Relaxed structures: Im-3m W(110) on Pnma SrCO3(001)

9 cells of W(110) on 2 of SrCO3(001), with [1-13] along [010]; the film is strained by −0.5% and −4.4% in the plane and +2.0% along its normal. The learned potential PET-MAD placed the film on the substrate, for up to three pairs of terminations. DFT then relaxed up to 6 Å on each side of the interface, with the rest of the substrate held and the rest of the film rigid, and the same atoms of each slab alone.

The interface (C20O60Sr20W54), relaxed in r2SCAN+rVV10:
154
Lattice="5.1074 0 0 0 11.8284 0 0 0 48" pbc="T T F"
O 3.828 0.753 7.328
O 3.828 6.667 7.328
Sr 1.277 1.605 7.568
Sr 1.277 7.519 7.568
O 2.707 3.472 8.177
O 4.954 3.467 8.18
O 2.707 9.386 8.177
O 4.954 9.381 8.18
C 3.83 0.563 8.585
C 3.83 6.477 8.585
C 3.829 3.491 8.798
C 3.829 9.405 8.798
O 2.721 0.512 9.254
O 4.94 0.505 9.251
O 2.721 6.426 9.254
O 4.94 6.419 9.251
O 3.829 3.569 10.093
Sr 1.277 4.474 10.135
O 3.829 9.483 10.093
Sr 1.277 10.388 10.135
Sr 3.832 1.447 11.524
Sr 3.832 7.361 11.524
O 1.277 2.358 11.563
O 1.277 8.273 11.563
O 0.158 5.388 12.343
O 2.395 5.388 12.343
O 0.158 11.302 12.343
O 2.395 11.302 12.343
C 1.277 2.432 12.845
C 1.277 8.346 12.845
C 1.277 5.389 12.993
C 1.277 11.303 12.993
O 0.158 2.431 13.495
O 2.395 2.431 13.495
O 0.158 8.345 13.495
O 2.395 8.345 13.495
Sr 3.831 4.395 14.317
O 1.277 5.327 14.282
Sr 3.831 10.309 14.317
O 1.277 11.241 14.282
Sr 1.277 1.519 15.724
Sr 1.277 7.433 15.724
O 3.831 0.587 15.759
O 3.831 6.502 15.759
O 2.712 3.484 16.547
O 4.949 3.484 16.547
O 2.712 9.398 16.547
O 4.949 9.398 16.547
C 3.831 0.525 17.048
C 3.831 6.439 17.048
C 3.831 3.482 17.197
C 3.831 9.396 17.197
O 2.712 0.526 17.698
O 4.949 0.526 17.698
O 2.712 6.441 17.698
O 4.949 6.441 17.698
O 3.831 3.544 18.486
Sr 1.277 4.476 18.521
O 3.831 9.459 18.486
Sr 1.277 10.39 18.521
Sr 3.831 1.438 19.928
Sr 3.831 7.352 19.928
O 1.277 2.37 19.963
O 1.277 8.284 19.963
O 0.158 5.388 20.75
O 2.395 5.388 20.75
O 0.158 11.302 20.75
O 2.395 11.302 20.75
C 1.277 2.432 21.252
C 1.277 8.346 21.252
C 1.277 5.389 21.4
C 1.277 11.303 21.4
O 0.158 2.431 21.902
O 2.395 2.431 21.902
O 0.158 8.345 21.902
O 2.395 8.345 21.902
Sr 3.825 4.449 22.72
O 1.278 5.304 22.679
Sr 3.826 10.248 22.729
O 1.275 11.296 22.689
O 3.854 6.56 24.04
Sr 1.25 1.608 24.14
Sr 1.306 7.421 24.115
O 5.1 9.491 24.818
O 2.688 3.424 24.923
O 4.907 3.458 24.884
O 2.882 9.283 24.904
O 3.191 0.375 25.19
C 3.838 6.45 25.342
C 4.008 9.464 25.521
C 3.808 3.48 25.579
O 2.71 6.372 25.936
O 4.952 6.447 25.968
O 0.046 0.682 26.213
C 3.89 0.578 26.256
Sr 1.503 10.493 26.644
Sr 1.247 4.586 26.708
O 3.828 3.626 26.833
O 4.04 9.708 26.764
O 3.217 0.635 27.382
W 3.29 0.753 29.449
W 3.841 3.406 29.739
W 0.998 2.083 29.803
W 4.387 6.042 29.798
W 2.117 7.345 29.785
W 4.96 8.653 29.792
W 1.553 4.721 29.892
W 2.687 9.972 29.859
W 0.434 11.302 29.862
W 1.849 0.127 32.022
W 4.675 1.438 31.995
W 2.424 2.716 31.986
W 0.135 4.053 32.027
W 2.985 5.376 32.032
W 0.706 6.699 32.024
W 3.541 8 32.031
W 1.27 9.312 32.032
W 4.102 10.657 32.018
W 3.26 0.778 34.304
W 0.989 2.09 34.301
W 3.826 3.401 34.302
W 1.557 4.713 34.302
W 4.395 6.032 34.313
W 2.122 7.347 34.314
W 4.96 8.665 34.308
W 2.692 9.979 34.309
W 0.424 11.294 34.302
W 1.841 0.119 36.587
W 4.678 1.433 36.587
W 2.408 2.748 36.587
W 0.138 4.062 36.587
W 2.976 5.376 36.587
W 0.706 6.691 36.587
W 3.543 8.005 36.587
W 1.273 9.319 36.587
W 4.111 10.633 36.587
W 3.264 0.777 38.855
W 0.994 2.091 38.855
W 3.831 3.405 38.855
W 1.561 4.72 38.855
W 4.399 6.034 38.855
W 2.129 7.348 38.855
W 4.966 8.662 38.855
W 2.696 9.977 38.855
W 0.426 11.291 38.855
W 1.85 0.119 41.053
W 4.687 1.433 41.053
W 2.417 2.748 41.053
W 0.147 4.062 41.053
W 2.985 5.376 41.053
W 0.715 6.691 41.053
W 3.552 8.005 41.053
W 1.282 9.319 41.053
W 4.12 10.633 41.053

The strained slab of Im-3m W(110) alone (W54), relaxed in r2SCAN+rVV10:
54
Lattice="5.1074 0 0 0 11.8284 0 0 0 25.6" pbc="T T F"
W 3.061 0.889 7.148
W 0.791 2.204 7.148
W 3.628 3.518 7.148
W 1.358 4.833 7.148
W 4.196 6.147 7.148
W 1.925 7.461 7.148
W 4.763 8.775 7.148
W 2.493 10.089 7.148
W 0.223 11.404 7.148
W 1.64 0.232 9.371
W 4.478 1.546 9.371
W 2.208 2.86 9.371
W 5.045 4.174 9.371
W 2.775 5.489 9.371
W 0.505 6.803 9.371
W 3.343 8.117 9.371
W 1.073 9.431 9.371
W 3.91 10.746 9.371
W 3.058 0.889 11.66
W 0.788 2.203 11.66
W 3.626 3.517 11.66
W 1.356 4.831 11.66
W 4.193 6.146 11.66
W 1.923 7.46 11.66
W 4.761 8.774 11.66
W 2.491 10.088 11.66
W 0.221 11.403 11.66
W 1.639 0.232 13.94
W 4.476 1.546 13.94
W 2.207 2.86 13.94
W 5.044 4.174 13.94
W 2.774 5.489 13.94
W 0.504 6.803 13.94
W 3.341 8.117 13.94
W 1.071 9.431 13.94
W 3.909 10.746 13.94
W 3.062 0.889 16.208
W 0.792 2.203 16.208
W 3.63 3.518 16.208
W 1.36 4.832 16.208
W 4.197 6.146 16.208
W 1.927 7.46 16.208
W 4.764 8.775 16.208
W 2.494 10.089 16.208
W 0.225 11.403 16.208
W 1.648 0.231 18.406
W 4.486 1.546 18.406
W 2.216 2.86 18.406
W 5.053 4.174 18.406
W 2.783 5.488 18.406
W 0.513 6.803 18.406
W 3.351 8.117 18.406
W 1.081 9.431 18.406
W 3.918 10.746 18.406
